Relaxed structures from a DFT study of O2 adsorbed on bare Pd(111)

They can include metastable forms and reference structures, such as a clean host or a free molecule. Learned potentials proposed many of the starting structures, and made any amorphous part.

A slab (O2Pd64), relaxed in r2SCAN+rVV10 with the first 32 atoms held:
66
Lattice="11.0037 0 0 -5.5019 9.5295 0 0 0 24" pbc="T T F"
Pd 0 1.589 5
Pd 2.751 1.589 5
Pd 5.503 1.589 5
Pd 8.254 1.589 5
Pd -1.375 3.971 5
Pd 1.375 3.971 5
Pd 4.127 3.971 5
Pd 6.878 3.971 5
Pd -2.751 6.354 5
Pd 0 6.354 5
Pd 2.751 6.354 5
Pd 5.503 6.354 5
Pd -4.127 8.736 5
Pd -1.375 8.736 5
Pd 1.375 8.736 5
Pd 4.127 8.736 5
Pd 1.375 0.794 7.246
Pd 4.127 0.794 7.246
Pd 6.878 0.794 7.246
Pd 9.629 0.794 7.246
Pd 0 3.177 7.246
Pd 2.751 3.177 7.246
Pd 5.503 3.177 7.246
Pd 8.254 3.177 7.246
Pd -1.375 5.559 7.246
Pd 1.375 5.559 7.246
Pd 4.127 5.559 7.246
Pd 6.878 5.559 7.246
Pd -2.751 7.942 7.246
Pd 0 7.942 7.246
Pd 2.751 7.942 7.246
Pd 5.503 7.942 7.246
Pd -1.368 2.378 9.476
Pd 1.383 2.383 9.47
Pd 4.136 2.38 9.474
Pd 6.887 2.379 9.477
Pd -2.743 4.759 9.478
Pd 0.005 4.778 9.517
Pd 2.767 4.769 9.504
Pd 5.515 4.758 9.481
Pd -4.119 7.141 9.475
Pd -1.369 7.141 9.485
Pd 1.383 7.143 9.463
Pd 4.131 7.132 9.504
Pd -5.498 9.523 9.47
Pd -2.746 9.527 9.465
Pd 0.009 9.527 9.485
Pd 2.742 9.519 9.517
Pd 0.029 1.572 11.73
Pd 2.782 1.567 11.732
Pd 5.531 1.579 11.736
Pd 8.286 1.581 11.735
Pd -1.352 3.946 11.735
Pd 1.409 3.916 11.734
Pd 4.17 3.932 11.744
Pd 6.909 3.952 11.74
Pd -2.728 6.333 11.736
Pd 5.557 6.335 11.744
Pd -4.092 8.719 11.732
Pd -1.38 8.738 11.714
Pd 4.191 8.735 11.735
Pd 0.033 6.324 11.771
Pd 2.824 6.311 11.772
Pd 1.417 8.722 11.771
O 0.965 7.385 13.358
O 2.121 6.717 13.596

A slab (O2Pd64), relaxed in rev-vdW-DF2 with the first 32 atoms held:
66
Lattice="11.0752 0 0 -5.5376 9.5914 0 0 0 24.156" pbc="T T F"
Pd 0 1.599 5.033
Pd 2.769 1.599 5.033
Pd 5.539 1.599 5.033
Pd 8.308 1.599 5.033
Pd -1.384 3.997 5.033
Pd 1.384 3.997 5.033
Pd 4.154 3.997 5.033
Pd 6.923 3.997 5.033
Pd -2.769 6.395 5.033
Pd 0 6.395 5.033
Pd 2.769 6.395 5.033
Pd 5.539 6.395 5.033
Pd -4.154 8.793 5.033
Pd -1.384 8.793 5.033
Pd 1.384 8.793 5.033
Pd 4.154 8.793 5.033
Pd 1.384 0.799 7.293
Pd 4.154 0.799 7.293
Pd 6.923 0.799 7.293
Pd 9.692 0.799 7.293
Pd 0 3.198 7.293
Pd 2.769 3.198 7.293
Pd 5.539 3.198 7.293
Pd 8.308 3.198 7.293
Pd -1.384 5.595 7.293
Pd 1.384 5.595 7.293
Pd 4.154 5.595 7.293
Pd 6.923 5.595 7.293
Pd -2.769 7.994 7.293
Pd 0 7.994 7.293
Pd 2.769 7.994 7.293
Pd 5.539 7.994 7.293
Pd 8.305 0.002 9.531
Pd 1.384 2.394 9.535
Pd 4.157 2.396 9.534
Pd 6.922 2.398 9.536
Pd 9.689 2.398 9.531
Pd 0.004 4.788 9.532
Pd 2.775 4.793 9.537
Pd 5.542 4.794 9.534
Pd -4.146 7.194 9.545
Pd -1.378 7.19 9.527
Pd 1.393 7.194 9.532
Pd 4.157 7.196 9.535
Pd -2.766 9.586 9.544
Pd -2.766 4.823 9.587
Pd -5.519 9.581 9.576
Pd -0.022 9.576 9.587
Pd -0.008 1.619 11.813
Pd 2.793 1.599 11.786
Pd 5.561 1.597 11.81
Pd 8.313 1.595 11.808
Pd -1.354 3.964 11.815
Pd 1.411 3.982 11.807
Pd 4.173 3.985 11.802
Pd 6.935 3.977 11.81
Pd -2.712 6.343 11.849
Pd 0.063 6.358 11.779
Pd 2.795 6.379 11.807
Pd 5.549 6.373 11.786
Pd -4.229 8.836 11.823
Pd -1.312 8.769 11.849
Pd 1.428 8.782 11.815
Pd 4.132 8.79 11.813
O -2.346 7.749 13.403
O -3.507 8.419 13.654

A slab (O2Pd64), relaxed in vdW-DF2 with the first 32 atoms held:
66
Lattice="11.5682 0 0 -5.7841 10.0183 0 0 0 25.2312" pbc="T T F"
Pd 0 1.671 5.256
Pd 2.892 1.671 5.256
Pd 5.785 1.671 5.256
Pd 8.677 1.671 5.256
Pd -1.446 4.175 5.256
Pd 1.445 4.175 5.256
Pd 4.339 4.175 5.256
Pd 7.231 4.175 5.256
Pd -2.892 6.68 5.256
Pd 0 6.68 5.256
Pd 2.892 6.68 5.256
Pd 5.785 6.68 5.256
Pd -4.339 9.184 5.256
Pd -1.446 9.184 5.256
Pd 1.445 9.184 5.256
Pd 4.339 9.184 5.256
Pd 1.445 0.835 7.618
Pd 4.339 0.835 7.618
Pd 7.231 0.835 7.618
Pd 10.123 0.835 7.618
Pd 0 3.34 7.618
Pd 2.892 3.34 7.618
Pd 5.785 3.34 7.618
Pd 8.677 3.34 7.618
Pd -1.446 5.844 7.618
Pd 1.445 5.844 7.618
Pd 4.339 5.844 7.618
Pd 7.231 5.844 7.618
Pd -2.892 8.349 7.618
Pd 0 8.349 7.618
Pd 2.892 8.349 7.618
Pd 5.785 8.349 7.618
Pd 8.676 0.003 9.949
Pd 10.12 2.503 9.949
Pd -1.438 7.51 9.947
Pd 1.447 2.496 9.957
Pd 4.343 2.5 9.954
Pd 7.23 2.505 9.954
Pd -2.888 5.039 10.02
Pd 0.005 4.999 9.952
Pd 2.901 5.005 9.955
Pd 5.791 5.008 9.955
Pd -4.325 7.515 9.973
Pd 1.458 7.515 9.951
Pd 4.346 7.518 9.957
Pd -5.758 10.003 10.011
Pd -2.886 10.007 9.973
Pd -0.024 10 10.02
Pd -0.018 1.707 12.343
Pd 2.924 1.666 12.303
Pd 5.818 1.669 12.333
Pd 8.684 1.666 12.33
Pd -1.402 4.131 12.34
Pd 7.248 4.146 12.333
Pd 1.485 4.154 12.326
Pd 4.367 4.158 12.319
Pd 0.084 6.631 12.295
Pd 2.929 6.656 12.326
Pd 5.803 6.654 12.303
Pd 1.506 9.168 12.34
Pd 4.297 9.181 12.343
Pd -4.471 9.261 12.348
Pd -2.817 6.585 12.374
Pd -1.327 9.166 12.374
O -2.459 8.099 13.899
O -3.646 8.784 14.176

A slab (O2Pd64), relaxed in RPBE with the first 32 atoms held:
66
Lattice="11.2557 0 0 -5.6278 9.7477 0 0 0 24.5496" pbc="T T F"
Pd 0 1.625 5.114
Pd 2.814 1.625 5.114
Pd 5.629 1.625 5.114
Pd 8.443 1.625 5.114
Pd -1.406 4.062 5.114
Pd 1.407 4.062 5.114
Pd 4.221 4.062 5.114
Pd 7.036 4.062 5.114
Pd -2.814 6.5 5.114
Pd 0 6.5 5.114
Pd 2.814 6.5 5.114
Pd 5.629 6.5 5.114
Pd -4.221 8.936 5.114
Pd -1.407 8.936 5.114
Pd 1.407 8.936 5.114
Pd 4.221 8.936 5.114
Pd 1.407 0.812 7.412
Pd 4.221 0.812 7.412
Pd 7.035 0.812 7.412
Pd 9.85 0.812 7.412
Pd 0 3.25 7.412
Pd 2.814 3.25 7.412
Pd 5.629 3.25 7.412
Pd 8.443 3.25 7.412
Pd -1.407 5.686 7.412
Pd 1.406 5.686 7.412
Pd 4.221 5.686 7.412
Pd 7.035 5.686 7.412
Pd -2.814 8.124 7.412
Pd 0 8.124 7.412
Pd 2.814 8.124 7.412
Pd 5.629 8.124 7.412
Pd 8.439 0.003 9.683
Pd 1.405 2.433 9.687
Pd 4.223 2.436 9.685
Pd 7.033 2.438 9.688
Pd 9.845 2.438 9.683
Pd -2.813 4.905 9.745
Pd 0.003 4.867 9.684
Pd 2.819 4.871 9.689
Pd 5.631 4.873 9.686
Pd -4.215 7.313 9.7
Pd -1.402 7.308 9.68
Pd 1.415 7.312 9.684
Pd 4.223 7.315 9.686
Pd -5.606 9.736 9.737
Pd -2.813 9.742 9.699
Pd -0.027 9.732 9.745
Pd -0.013 1.649 12.001
Pd 2.836 1.632 11.969
Pd 5.648 1.624 11.996
Pd 8.445 1.623 11.995
Pd -1.379 4.031 12.002
Pd 1.43 4.049 11.993
Pd 7.046 4.044 11.996
Pd 4.239 4.052 11.988
Pd -2.756 6.451 12.045
Pd 0.065 6.461 11.964
Pd 2.837 6.485 11.993
Pd 5.633 6.476 11.969
Pd -1.337 8.909 12.045
Pd 1.447 8.927 12.002
Pd 4.194 8.936 12.001
Pd -4.303 8.983 12.03
O -2.402 7.886 13.635
O -3.562 8.555 13.878
